Relaxed structures: In0.375Ga0.625As0.4375P0.5625/In0.0625Al0.9375As0.5625P0.4375 on GaAs(001)

Each layer is strained to the substrate's lattice, and an alloy is one quasirandom cell.

A superlattice of the two layers (Al22As24Ga15In11P24), relaxed in r2SCAN:
96
Lattice="7.9917 0 0 0 7.9917 0 0 0 33.8637" pbc="T T T"
Ga 0.103 4.03 0.665
Ga 3.928 4.007 0.715
In 0.062 7.962 0.726
Ga 3.943 7.977 0.716
As 6.018 4.01 1.954
P 5.883 7.977 2.027
P 2.012 4.01 2.128
P 2.122 7.983 2.231
Ga 2.07 2.031 3.504
In 5.921 1.983 3.535
Ga 2.044 5.966 3.539
In 5.964 6.008 3.576
As 0.104 1.974 4.924
P 0.117 6.011 4.903
P 3.886 2.091 5.031
P 3.891 5.902 5.023
Ga 3.943 4.006 6.426
In 0.023 4.043 6.464
In 0.08 7.937 6.52
In 3.923 7.983 6.479
As 5.871 4.017 7.943
As 2.1 4.013 8.002
P 2.012 7.964 8.111
As 5.987 7.967 8.065
Ga 2.03 1.971 9.348
Ga 5.953 2.032 9.386
Ga 2.031 6.01 9.429
Ga 5.952 5.956 9.464
As 0.023 2.092 10.713
P 0.024 5.903 10.714
As 3.965 1.974 10.825
P 3.964 6.013 10.814
Ga 3.921 4.052 12.133
Ga 0.104 4.044 12.162
Ga 3.962 7.931 12.23
In 0.025 7.954 12.207
As 5.986 4.02 13.407
P 2.041 4.02 13.589
P 5.889 7.962 13.564
P 2.094 7.97 13.698
Ga 2.081 2.026 14.954
In 5.901 2.011 15.013
Ga 2.041 5.965 15.015
In 5.958 5.971 15.085
As 0.11 2.103 16.373
P 0.125 5.893 16.4
P 3.867 2.016 16.526
P 3.873 5.977 16.531
Al 0.088 4.036 17.846
In 0.05 7.963 17.83
Al 3.931 7.986 17.82
Al 3.905 4.003 17.863
As 6 4.013 19.181
P 1.989 4.012 19.284
As 5.892 7.983 19.282
As 2.093 7.986 19.399
Al 5.983 2.031 20.632
Al 2.003 2.073 20.666
Al 1.974 5.928 20.703
Al 6.012 5.968 20.672
P 7.981 5.968 22.034
As 4.003 2.038 22.073
As 7.98 2.024 22.053
As 4.002 5.96 22.08
Al 3.998 0.002 23.439
Al 7.989 7.94 23.381
Al 4.004 4 23.519
Al 7.983 4.048 23.461
P 1.992 4.013 24.798
P 6 4.013 24.81
As 1.978 7.979 24.822
As 6.013 7.979 24.834
Al 1.963 2.058 26.153
Al 6.032 2.065 26.163
Al 2.006 5.938 26.198
Al 5.987 5.93 26.208
P 0.005 2.12 27.481
P 0.004 5.877 27.483
P 3.994 5.974 27.547
As 3.996 2.012 27.551
In 7.98 0.003 28.873
Al 0.037 4 28.922
Al 3.963 4.044 28.942
Al 4.006 7.938 28.909
P 2.001 4.011 30.289
As 5.994 4.01 30.325
As 2.083 7.975 30.385
As 5.91 7.973 30.438
Al 2.032 2.063 31.666
Al 1.973 5.926 31.714
Al 5.964 2.032 31.77
Al 6.027 5.953 31.817
As 0.045 2.081 33.066
P 0.047 5.907 33.09
As 3.953 2.011 33.172
As 3.956 5.977 33.151
